Relaxed structures: Fm-3m HfN(100) on Fd-3m YNi2(100)

5 cells of HfN(100) on 2 of YNi2(100), with [031] along [001]; the film is strained by −0.5% and −0.5% in the plane and +0.4% along its normal. The learned potential PET-MAD placed the film on the substrate, for up to three pairs of terminations. DFT then relaxed up to 6 Å on each side of the interface, with the rest of the substrate held and the rest of the film rigid, and the same atoms of each slab alone.

The interface (30 Hf, 30 N, 28 Ni and 14 Y atoms), relaxed in r2SCAN+rVV10:
102
Lattice="5.0211 5.0211 0 -5.0211 5.0211 0 0 0 38.4" pbc="T T F"
Y 0.005 2.504 6.719
Y 0.005 7.525 6.719
Ni -2.508 3.778 7.757
Ni 2.513 3.778 7.757
Ni -2.507 6.255 7.761
Ni 2.514 6.255 7.761
Y 0.001 5.015 8.61
Y 0.001 10.036 8.61
Ni -1.231 2.509 9.396
Ni 1.228 2.509 9.395
Ni -1.231 7.53 9.396
Ni 1.228 7.53 9.395
Y -2.509 5.021 10.347
Y 2.512 5.021 10.347
Ni 0.001 1.257 11.204
Ni 0.001 3.762 11.202
Ni 0.001 6.278 11.204
Ni 0.001 8.783 11.202
Y -2.511 2.511 12.086
Y 2.511 2.511 12.086
Ni -3.766 5.021 12.973
Ni -1.255 5.021 12.973
Ni 1.255 5.021 12.973
Ni 3.766 5.021 12.973
Y -0.023 2.507 13.84
Y -0.007 7.6 13.919
Ni -2.536 3.728 14.706
Ni -2.47 6.282 14.722
Ni 2.493 6.252 14.737
Ni 2.567 3.762 14.75
Y 0.145 5.094 15.607
Y 4.948 5.082 15.766
Ni -1.265 2.442 16.407
Ni 1.273 2.518 16.358
Ni 1.28 7.509 16.603
Ni -1.274 7.641 16.721
Y -2.408 4.937 17.177
Y 2.491 5.056 17.736
Ni -0.014 3.744 17.918
Ni 0.428 8.876 18.441
Ni -0.189 6.284 18.478
Ni 1.854 2.24 18.571
Hf -0.265 1.201 20.09
Hf 1.724 7.244 20.212
Hf -1.313 8.196 20.238
Hf 0.678 4.214 20.283
Hf -2.279 5.187 20.297
N 2.716 5.232 20.262
N -1.304 3.177 20.407
N 0.699 9.237 20.382
N 1.708 2.167 20.46
N -0.294 6.221 20.451
N -0.299 1.182 22.471
N 0.711 4.206 22.54
N -2.304 5.203 22.52
N 1.715 7.225 22.494
N -1.305 8.224 22.516
Hf 1.7 2.196 22.599
Hf -1.294 3.181 22.609
Hf 2.725 5.22 22.558
Hf -0.288 6.216 22.605
Hf 0.7 9.23 22.571
Hf -0.298 1.198 24.827
Hf 0.706 4.202 24.836
Hf -2.308 5.203 24.836
Hf 1.718 7.212 24.823
Hf -1.299 8.226 24.834
N 1.716 2.193 24.872
N -1.301 3.202 24.883
N 2.717 5.202 24.858
N -0.299 6.217 24.87
N 0.706 9.224 24.856
N -0.296 1.191 27.111
Hf 1.712 2.195 27.111
Hf -1.3 3.199 27.111
N 0.708 4.204 27.111
N -2.305 5.208 27.111
Hf 2.716 5.208 27.111
Hf -0.296 6.212 27.111
N 1.712 7.216 27.111
N -1.3 8.22 27.111
Hf 0.708 9.225 27.111
Hf -0.296 1.19 29.366
N 1.714 2.194 29.384
N -1.298 3.198 29.384
Hf 0.708 4.202 29.366
Hf -2.304 5.207 29.366
N 2.719 5.206 29.384
N -0.294 6.211 29.384
Hf 1.712 7.215 29.366
Hf -1.3 8.219 29.366
N 0.71 9.223 29.384
Hf 1.715 2.195 31.528
Hf -1.297 3.199 31.528
Hf 2.719 5.207 31.528
Hf -0.293 6.212 31.528
Hf 0.711 9.224 31.528
N -0.293 1.19 31.734
N 0.712 4.202 31.734
N -2.301 5.206 31.734
N 1.716 7.215 31.734
N -1.297 8.219 31.734

The strained slab of Fm-3m HfN(100) alone (30 Hf and 30 N atoms), relaxed in r2SCAN+rVV10:
60
Lattice="5.0211 5.0211 0 -5.0211 5.0211 0 0 0 25.6" pbc="T T F"
N 1.749 2.199 7.105
N -1.264 3.203 7.105
N 2.753 5.211 7.105
N -0.259 6.216 7.105
N 0.745 9.228 7.105
Hf -0.259 1.194 7.247
Hf 0.745 4.207 7.247
Hf -2.268 5.211 7.247
Hf 1.749 7.22 7.247
Hf -1.264 8.224 7.247
N -0.259 1.195 9.346
N 0.745 4.208 9.346
N -2.268 5.212 9.346
N 1.749 7.22 9.346
N -1.264 8.225 9.346
Hf 1.749 2.2 9.467
Hf -1.264 3.204 9.467
Hf 2.753 5.212 9.467
Hf -0.259 6.216 9.467
Hf 0.745 9.229 9.467
Hf -0.259 1.196 11.623
Hf 0.745 4.208 11.623
Hf -2.268 5.213 11.623
Hf 1.749 7.221 11.623
Hf -1.264 8.225 11.623
N 1.749 2.2 11.729
N -1.264 3.204 11.729
N 2.753 5.213 11.729
N -0.259 6.217 11.729
N 0.745 9.23 11.729
N -0.259 1.196 13.925
Hf 1.749 2.2 13.925
Hf -1.264 3.204 13.925
N 0.745 4.209 13.925
N -2.268 5.213 13.925
Hf 2.753 5.213 13.925
Hf -0.259 6.217 13.925
N 1.749 7.221 13.925
N -1.263 8.226 13.925
Hf 0.745 9.23 13.925
Hf -0.259 1.195 16.18
N 1.751 2.199 16.199
N -1.261 3.203 16.199
Hf 0.745 4.208 16.18
Hf -2.267 5.212 16.18
N 2.756 5.212 16.199
N -0.257 6.216 16.199
Hf 1.749 7.22 16.18
Hf -1.263 8.225 16.18
N 0.747 9.228 16.199
Hf 1.752 2.2 18.343
Hf -1.261 3.204 18.343
Hf 2.756 5.212 18.343
Hf -0.256 6.217 18.343
Hf 0.748 9.229 18.343
N -0.256 1.195 18.549
N 0.749 4.207 18.549
N -2.264 5.212 18.549
N 1.753 7.22 18.549
N -1.26 8.224 18.549

The interface (30 Hf, 30 N, 28 Ni and 14 Y atoms), relaxed in r2SCAN+rVV10:
102
Lattice="5.0211 5.0211 0 -5.0211 5.0211 0 0 0 38.4" pbc="T T F"
Ni -2.507 3.786 6.766
Ni 2.514 3.786 6.766
Ni -2.509 6.259 6.769
Ni 2.512 6.259 6.769
Y 0.001 0 7.081
Y 0.001 5.021 7.081
Ni -1.227 2.511 8.342
Ni 1.231 2.511 8.344
Ni -1.227 7.532 8.342
Ni 1.231 7.532 8.344
Y -2.508 5.019 9.136
Y 2.513 5.019 9.136
Ni 0.001 1.236 10.039
Ni 0.002 3.783 10.04
Ni 0.001 6.257 10.039
Ni 0.002 8.804 10.04
Y -2.51 7.53 10.915
Y 2.511 7.53 10.915
Ni -3.766 5.021 11.808
Ni -1.255 5.021 11.808
Ni 1.255 5.021 11.808
Ni 3.766 5.021 11.808
Y 0.001 2.511 12.743
Y -0.001 7.531 12.758
Ni -2.529 3.741 13.469
Ni -2.492 6.299 13.475
Ni 2.514 3.72 13.558
Ni 2.511 6.319 13.554
Y 4.613 4.99 14.751
Y 0.418 5.051 14.752
Ni -1.247 2.546 15.296
Ni 1.249 2.471 15.304
Ni -1.247 7.499 15.448
Ni 1.246 7.562 15.439
Y -2.503 5.012 15.685
Ni -0.158 1.254 17.19
Ni 0.141 3.755 17.192
Ni 0.048 6.298 17.334
Ni -0.031 8.765 17.34
Y 2.51 4.991 17.485
Y -2.22 3.047 17.803
Y -2.816 6.944 17.809
Hf -0.48 0.974 19.94
Hf 0.47 3.997 19.939
N 1.528 1.967 20.214
N -1.539 3.002 20.214
N 2.505 4.996 20.202
Hf 1.427 6.93 20.237
Hf -1.438 8.082 20.238
Hf -2.515 4.994 20.334
N -0.531 6.002 20.313
N 0.521 9.011 20.313
N -0.503 0.981 22.403
N 0.493 3.989 22.404
Hf 1.483 2.009 22.459
Hf -1.493 2.961 22.46
N -2.516 4.995 22.474
Hf 2.505 4.995 22.456
Hf -0.493 5.987 22.522
N 1.506 7.009 22.454
N -1.517 8.003 22.455
Hf 0.482 9.025 22.522
Hf -0.511 0.985 24.737
Hf 0.5 3.984 24.738
Hf -2.516 4.995 24.73
Hf 1.502 6.995 24.731
Hf -1.512 8.017 24.731
N 1.5 1.985 24.768
N -1.511 2.984 24.768
N 2.505 4.995 24.762
N -0.51 5.995 24.793
N 0.5 9.017 24.793
N -0.507 0.979 27.017
Hf 1.502 1.983 27.017
Hf -1.511 2.987 27.017
N 0.497 3.991 27.017
N -2.515 4.996 27.017
Hf 2.506 4.996 27.017
Hf -0.507 6 27.017
N 1.501 7.004 27.017
N -1.511 8.008 27.017
Hf 0.497 9.013 27.017
Hf -0.507 0.978 29.272
N 1.504 1.982 29.291
N -1.509 2.986 29.291
Hf 0.498 3.99 29.272
Hf -2.515 4.995 29.272
N 2.508 4.994 29.291
N -0.505 5.998 29.291
Hf 1.502 7.003 29.272
Hf -1.511 8.007 29.272
N 0.499 9.011 29.291
Hf 1.504 1.983 31.435
Hf -1.508 2.987 31.435
Hf 2.509 4.995 31.435
Hf -0.504 5.999 31.435
Hf 0.5 9.012 31.435
N -0.503 0.978 31.641
N 0.501 3.99 31.641
N -2.512 4.995 31.641
N 1.505 7.003 31.641
N -1.508 8.007 31.641
